Relaxed structures: amorphous As24Ge24Se41.6S10.4

A learned potential made each cell by melting and quenching, and set its density. DFT then relaxed only the atoms.

A cell of the glass (As20Ge20S8Se34), relaxed in r2SCAN-D3:
82
Lattice="13.4022 0 0 0 13.4022 0 0 0 13.4022" pbc="T T T"
As 1.138 3.194 0.27
Se 13.336 7.329 0.35
Ge 10.64 9.721 0.439
Se 8.122 2.845 0.544
Se 4.669 3.96 0.494
Se 8.925 11.342 0.565
As 3.356 0.528 0.847
Ge 10.327 2.096 0.931
As 0.853 0.901 1.151
Ge 1.768 8.703 1.344
S 9.9 7.725 1.377
Se 11.549 3.921 1.838
Ge 0.822 10.976 1.9
S 7.061 0.003 2.414
As 11.87 7.567 2.371
As 6.774 2.254 2.469
Se 11.993 10.069 2.59
Se 10.766 0.453 2.675
S 2.565 7.11 2.704
Se 6.839 8.404 3.169
Se 0.896 1.519 3.524
Ge 12.079 2.333 3.555
As 8.463 0.052 4.192
Se 8.164 2.401 4.504
Ge 3.164 7.988 4.691
As 4.647 12.688 4.692
Se 4.02 1.55 4.791
As 5.317 9.272 4.806
As 7.932 7.104 4.89
Se 1.697 9.887 5.127
Se 9.914 8.431 5.231
Se 12.409 5.395 5.319
As 11.323 3.297 5.718
S 2.666 6.067 5.774
S 6.577 12.704 5.94
Se 6.045 4.54 6.234
Ge 3.097 11.495 6.295
Se 6.468 8.147 6.574
Ge 11.022 6.85 6.678
Ge 5.06 2.451 6.785
Se 13.028 2.085 6.857
Se 10.277 12.849 6.88
S 1.657 12.959 7.157
Ge 4.145 5.424 7.404
As 6.886 0.934 7.529
As 9.296 5.497 7.792
Se 12.149 8.367 8.04
Se 3.362 3.285 8.204
Se 4.176 10.563 8.212
As 9.605 10.844 8.183
Ge 11.542 0.885 8.293
As 0.34 11.521 8.295
As 1.938 7.877 8.452
Ge 6.991 10.991 8.594
Se 13.212 4.783 9.047
Se 8.448 7.36 9.076
Se 9.981 2.365 9.294
As 4.163 7.118 9.26
Ge 10.913 4.56 9.426
Ge 2.12 10.111 9.439
As 5.957 13.165 9.519
Ge 13.383 7.11 9.836
As 12.828 13.08 10.038
Se 1.012 1.454 10.419
Se 10.461 11.157 10.36
S 6.792 4.204 10.501
Se 6.926 9.978 10.805
Se 3.312 5.71 10.991
Ge 8.132 5.953 10.979
Se 7.549 0.405 11.189
Se 10.335 5.35 11.63
Ge 8.412 11.611 11.602
As 12.918 2.801 11.758
Ge 2.431 10.592 11.931
Ge 5.375 5.146 11.982
Ge 12.298 8.924 11.988
Se 3.606 12.641 12.18
Se 11.399 0.999 12.545
As 3.27 2.429 12.637
Se 6.819 6.898 12.694
Se 0.19 11.018 12.79
S 3.326 8.929 13.158

A cell of the glass (As20Ge19S9Se34), relaxed in r2SCAN-D3:
82
Lattice="13.406 0 0 0 13.406 0 0 0 13.406" pbc="T T T"
Ge 10.962 3.41 0.117
As 10.73 8.827 0.238
Se 3.494 11.548 0.194
As 2.849 6.471 0.25
Se 11.691 5.627 0.406
S 5.109 6.316 0.695
Se 12.755 2.059 0.892
Se 9.139 2.883 1.561
Se 1.927 4.67 1.557
Se 6.449 9.61 1.889
Se 2.577 8.195 1.972
Ge 5.034 11.558 2.06
Ge 4.891 7.856 2.286
As 6.464 0.112 2.612
Se 2.56 1.215 2.687
Ge 10.976 5.545 2.67
Se 13.34 12.121 3.041
As 8.772 6.479 3.158
Se 5.548 3.653 3.466
As 10.508 3.303 3.551
Ge 4.655 1.47 3.744
Se 10.519 10.218 3.868
S 3.785 11.158 3.94
S 12.252 6.877 3.959
Ge 1.873 12.944 4.329
As 12.886 10.275 4.438
Se 5.471 7.267 4.539
Ge 10.288 7.887 4.465
Se 7.296 12.394 4.534
As 8.8 4.656 4.87
S 2.289 5.361 4.949
Se 13.186 3.088 4.975
Ge 4.503 5.153 4.991
Se 10.42 0.418 5.512
Ge 5.19 12.046 5.585
Se 4.427 0.851 6.051
Ge 12.529 1.189 6.34
As 1.743 3.602 6.267
Ge 10.218 11.657 6.524
S 12.571 11.039 6.652
As 10.371 5.403 6.774
Se 9.843 7.767 6.764
Se 2.98 9.648 7.017
S 5.149 4.613 7.06
As 5.328 10.071 7.054
Ge 0.745 12.743 7.111
Se 0.836 4.985 8.043
Se 8.708 4.489 8.298
As 3.932 6.111 8.31
Se 11.927 2.155 8.465
Se 5.852 7.453 8.988
Ge 12.713 0.018 9.117
As 5.971 10.897 9.341
Se 2.325 1.559 9.424
Ge 2.612 9.669 9.361
S 10.574 12.488 9.401
Se 7.311 1.488 9.928
Ge 1.885 3.86 9.853
Se 0.803 8.296 9.874
Se 4.468 12.723 9.895
Se 8.938 9.277 9.976
S 3.898 4.828 10.186
Se 11.44 6.46 10.258
Ge 9.716 4.857 10.426
As 4.782 9.025 10.471
As 10.797 10.641 10.629
As 1.976 11.513 10.934
As 0.858 0.373 10.998
S 10.431 2.928 11.391
Ge 13.386 10.162 11.376
Ge 9.842 7.698 11.548
Se 0.441 4.403 11.621
As 8.431 0.558 11.812
Se 8.219 5.992 11.89
As 6.942 2.512 12.049
Ge 4.978 12.842 12.258
Se 7.15 12.022 12.534
Se 12.455 12.131 12.881
Se 4.879 1.673 12.982
As 10.316 11.242 12.971
As 1.386 2.986 13.313
Se 13.043 8.653 13.251

A cell of the glass (As18Ge19S8Se33), relaxed in r2SCAN-D3:
78
Lattice="13.1899 0 0 0 13.1899 0 0 0 13.1899" pbc="T T T"
Se 10.261 13.015 0.043
Se 0.415 10.742 0.221
As 3.183 7.564 0.385
As 5.172 6.049 0.546
Se 9.174 6.332 0.743
As 10.727 8.244 0.694
Ge 8.073 0.601 0.848
Se 4.434 9.622 0.807
As 0.402 13.049 0.924
Se 10.553 2.818 1.757
Se 6.741 12.036 1.775
Se 2.585 0.156 1.903
Se 4.465 4.38 2.181
Ge 10.528 5.207 2.265
S 12.623 6.032 2.477
Ge 8.166 2.411 2.601
As 2.356 7.718 2.728
As 3.987 9.577 3.163
As 12.513 12.797 3.168
Ge 0.343 2.818 3.338
Se 6.055 8.414 3.717
S 12.884 10.615 3.692
Ge 3.413 5.751 3.768
Ge 7.823 12.254 3.854
As 1.45 0.596 4.018
Se 9.09 10.237 3.964
S 8.895 0.914 4.276
Se 9.483 5.382 4.348
As 13.155 6.242 4.672
Se 1.691 4.427 4.907
Ge 11.157 10.581 5.104
S 12.074 2.602 5.205
Se 5.741 12.395 5.282
Ge 11.403 4.666 5.564
S 4.433 6.014 5.975
Ge 5.717 7.93 6.022
Se 7.504 3.883 6.442
Se 11.458 8.663 6.468
Se 11.173 12.464 6.53
S 4.254 9.392 6.936
As 4.219 2.403 7.014
As 0.522 9.359 7.014
As 6.274 0.851 7.127
Ge 5.895 10.864 7.265
As 7.693 7.669 7.416
As 8.262 10.089 7.408
Se 1.697 13.094 7.439
As 5.51 4.474 7.568
Ge 13.023 11.623 7.811
Se 10.91 5.1 7.872
Ge 8.96 3.814 8.378
Se 0.949 6.283 8.761
Se 5.274 12.579 8.765
Se 9.402 1.551 8.973
S 3.819 2.348 9.225
Ge 1.874 1.201 9.421
Se 0.037 2.696 9.36
As 0.239 8.506 9.432
Se 8.708 11.109 9.542
Ge 6.614 6.813 9.68
Se 4.18 6.529 10.133
Se 10.139 7.635 10.127
Se 12.239 11.705 10.066
Se 2.321 9.565 10.209
Se 7.95 4.491 10.447
Ge 0.58 4.716 10.568
Ge 8.779 9.26 11.052
Ge 8.849 2.337 11.194
Ge 1.093 11.309 11.214
Se 6.536 8.561 11.304
Se 2.459 0.058 11.44
As 4.465 4.704 11.649
Ge 12.008 7.573 11.77
Se 11.864 5.088 11.894
Se 6.932 1.223 12.058
Se 2.142 4.512 12.345
As 10.943 1.99 12.575
S 9.431 9.864 13.115

A cell of the glass (As20Ge20S9Se34), relaxed in r2SCAN-D3:
83
Lattice="13.4551 0 0 0 13.4551 0 0 0 13.4551" pbc="T T T"
Ge 4.466 13.307 0.021
Se 7.291 2.011 0.202
As 2.995 7.163 0.302
Se 3.865 3.582 0.435
Ge 12.974 7.358 0.394
As 6.606 5.756 0.503
Se 6.087 11.599 0.542
Se 9.9 4.703 0.652
As 8.831 6.84 1.04
Se 1.281 5.86 1.503
Ge 11.279 1.324 1.615
Se 2.736 13.293 1.599
Se 13.06 2.868 1.871
Se 13.166 9.521 1.986
As 12.283 12.625 2.025
As 10.251 11.268 2.13
Se 6.502 4.778 2.703
Ge 1.699 8.28 2.988
Se 6.999 8.551 2.992
Se 9.497 1.694 3.108
As 8.122 6.41 3.376
Se 3.908 10.35 3.471
As 6.233 1.09 3.616
As 11.358 9.582 3.61
Ge 3.84 0.295 3.654
Ge 9.315 12.858 3.782
Se 2.886 2.498 3.963
S 7.105 12.485 4.039
S 11.636 5.749 4.431
Ge 5.26 8.751 4.555
S 3.995 6.867 4.784
Se 0.879 12.413 4.77
As 0.385 5.84 4.93
S 0.602 8.073 5.025
Ge 12.24 11.084 5.448
Ge 3.439 11.865 5.407
Se 12.981 2.258 5.681
S 6.098 1.937 5.771
Se 10.45 12.611 5.866
Ge 3.93 2.387 6.016
S 9.396 8.123 6.208
Ge 10.7 6.308 6.397
Ge 0.752 0.473 6.642
Se 6.117 9.546 6.644
Se 6.838 5.526 6.669
Ge 4.56 6.061 6.769
Ge 2.743 9.381 7.155
Se 10.027 4.229 7.295
Ge 7.494 7.719 7.252
As 0.442 5.63 7.43
Se 2.933 0.804 7.513
Ge 12.375 3.694 7.508
Se 3.434 4.15 7.475
Ge 12.688 10.692 7.882
Se 12.211 7.181 7.963
S 3.785 7.414 8.447
Se 13.168 12.965 8.503
As 10.354 10.584 8.807
As 0.93 9.212 8.875
Se 2.693 10.807 9.078
Se 7.685 7.792 9.604
Se 12.541 2.793 9.678
As 1.468 3.014 10.137
Ge 5.406 7.423 10.092
As 10.567 12.549 10.312
Se 10.663 8.732 10.393
Se 7.302 11.347 10.369
Se 5.254 5.173 10.807
S 1.427 5.125 11.012
Se 3.548 12.301 11.527
As 12.263 11.218 11.603
Ge 5.457 10.921 11.803
S 4.908 8.693 11.872
As 8.953 11.83 12.025
Se 1.163 1.669 12.07
Ge 3.316 5.233 12.232
As 5.197 2.052 12.545
As 10.42 9.809 12.496
Se 1.36 8.477 12.608
As 8.047 4.11 12.689
Se 10.855 1.763 12.771
As 12.853 3.16 12.926
Se 13.327 12.394 13.358

A cell of the glass (As20Ge20S8Se34), relaxed in r2SCAN-D3:
82
Lattice="13.4022 0 0 0 13.4022 0 0 0 13.4022" pbc="T T T"
S 12.652 9.163 0.234
As 7.127 10.688 0.408
Se 5.368 12.345 0.439
Se 8.815 0.729 0.46
As 0.214 11.174 0.606
Se 2.767 8.474 1.199
Se 5.492 2.648 1.324
As 11.039 2.88 1.479
Ge 10.501 12.798 1.477
Ge 4.986 7.79 1.608
Ge 6.691 0.563 1.663
As 8.809 4.013 1.826
Ge 12.865 4.493 1.82
Se 1.537 3.38 2.043
Se 10.023 10.586 2.124
Se 6.557 9.445 2.336
Se 9.283 6.34 2.616
Se 5.361 6.066 3.185
Se 11.339 0.189 3.574
Se 12.956 5.969 3.658
As 7.076 0.171 4.119
Ge 7.316 7.165 4.214
Ge 11.029 11.297 4.171
Ge 10.727 5.665 4.433
As 4.772 12.421 4.491
Se 6.424 2.418 4.643
Se 10.436 3.353 4.799
Se 13.071 10.295 4.787
S 2.605 7.752 5.016
Se 9.065 10.753 5.356
Se 5.492 10.473 5.736
As 0.672 12.301 5.82
Ge 8.257 3.294 5.883
Ge 3.106 9.745 5.951
S 3.923 0.361 6.12
As 7.334 5.527 6.187
Se 10.77 7.16 6.238
S 3.689 4.715 6.898
Ge 1.183 7.553 6.936
As 4.888 6.617 7.103
Se 12.425 13.333 7.347
Ge 9.58 10.346 7.616
As 7.477 0.086 7.8
Se 8.865 2.087 7.812
As 8.968 6.5 7.774
As 1.583 11.209 7.821
Se 0.407 3.655 7.989
S 3.266 8.25 8.039
As 3.799 12.472 7.994
As 7.796 8.724 8.131
Se 11.782 9.59 8.109
As 1.988 5.453 8.207
As 9.451 12.415 8.947
As 5.023 2.14 9.103
Se 2.935 0.887 9.305
Se 5.813 6.314 9.331
As 0.171 12.711 9.351
Se 6.401 0.341 9.912
As 11.822 11.044 10.017
Ge 13.339 3.676 10.293
Se 10.986 3.416 10.417
Ge 3.838 7.411 10.383
Se 0.506 7.761 10.392
Ge 8.364 9.06 10.497
Se 4.608 9.857 10.763
Se 8.489 11.409 10.91
Se 4.934 3.484 11.083
Ge 0.565 5.71 11.518
Se 10.129 7.801 11.517
Ge 12.18 9.078 11.458
Se 0.696 2.052 11.848
Ge 6.45 9.032 12.03
S 1.562 11.369 12.241
S 2.447 5.438 12.624
Ge 10.808 3.972 12.683
As 4.26 1.916 12.779
Se 8.585 4.648 12.902
Se 5.889 6.927 12.95
Ge 3.491 10.401 13.132
Se 12.048 12.816 13.087
Ge 2.247 3.273 13.17
S 12.338 5.727 13.209

A cell of the glass (As20Ge20S9Se35), relaxed in r2SCAN-D3:
84
Lattice="13.5152 0 0 0 13.5152 0 0 0 13.5152" pbc="T T T"
Se 9.54 11.879 0.117
Se 3.875 2.707 0.237
Se 6.536 9.952 0.349
As 6.247 2.26 0.352
Ge 6.023 13.325 0.431
Se 2.909 9.016 0.773
Se 1.334 4.921 1.046
Se 8.809 4.28 1.272
Ge 3.841 4.907 1.298
Ge 9.786 6.458 1.593
Se 11.908 8.976 1.892
S 8.269 7.907 2.526
Se 6.672 1.92 2.738
As 11.951 6.71 2.705
S 0.798 1.835 2.879
As 3.991 8.869 2.949
As 5.976 13.121 2.886
Se 11.66 12.92 2.98
As 0.971 4.059 3.246
Se 8.069 11.975 3.196
S 2.454 7.356 3.606
Se 3.374 3.886 3.83
S 3.023 10.807 3.761
S 10.936 3.088 3.866
Ge 12.422 1.391 4.001
As 11.491 8.921 4.218
As 8.969 8.559 4.498
Ge 11.58 11.455 4.882
Ge 3.452 5.973 5.092
Ge 1.071 9.691 5.297
Se 9.385 6.312 5.37
Se 5.7 6.387 5.527
Ge 7.795 12.132 5.523
As 6.252 3.989 5.823
Ge 3.973 11.166 5.85
Se 7.129 0.822 6.034
Se 3.293 13.398 6.046
Ge 11.202 3.233 6.106
Se 0.061 11.78 6.089
Se 6.21 10.511 6.315
Se 12.691 1.405 6.356
Se 9.888 11.8 6.587
Se 12.548 5.067 6.708
Se 2.825 9.53 7.049
As 4.315 3.061 7.054
Se 2.145 5.974 7.084
Ge 10.904 6.66 7.206
Ge 5.123 0.739 7.324
Se 9.455 2.882 7.6
Ge 7.871 4.779 7.597
S 12.037 8.543 7.567
Se 5.496 7.593 8.723
Ge 3.727 6.02 8.921
S 9.722 6.719 9.104
As 4.258 3.659 9.417
Se 0.421 2.333 9.548
As 5.073 0.235 9.684
Ge 11.19 8.335 9.699
Se 1.026 12.109 9.687
As 6.682 3.773 9.806
As 1.212 8.56 10.049
Se 12.986 5.472 10.129
Se 9.671 10.118 10.127
Se 7.066 1.299 10.153
Se 11.078 0.127 10.518
Ge 13.502 0.398 10.831
Se 4.222 10.347 10.833
Se 9.778 3.627 10.928
As 2.771 6.885 11.046
As 5.001 8.061 11.046
As 12.89 7.548 11.37
As 0.537 3.775 11.524
As 1.285 10.599 11.532
Se 6.473 5.19 11.729
Ge 10.832 11.483 11.66
Ge 10.232 1.696 12.462
Ge 8.731 4.983 12.515
S 12.651 10.596 12.534
As 7.414 11.783 12.547
Se 9.667 7.151 12.82
Se 0.363 0.824 13.13
As 12.452 2.727 13.129
Ge 4.367 10.564 13.197
S 3.891 12.716 13.459
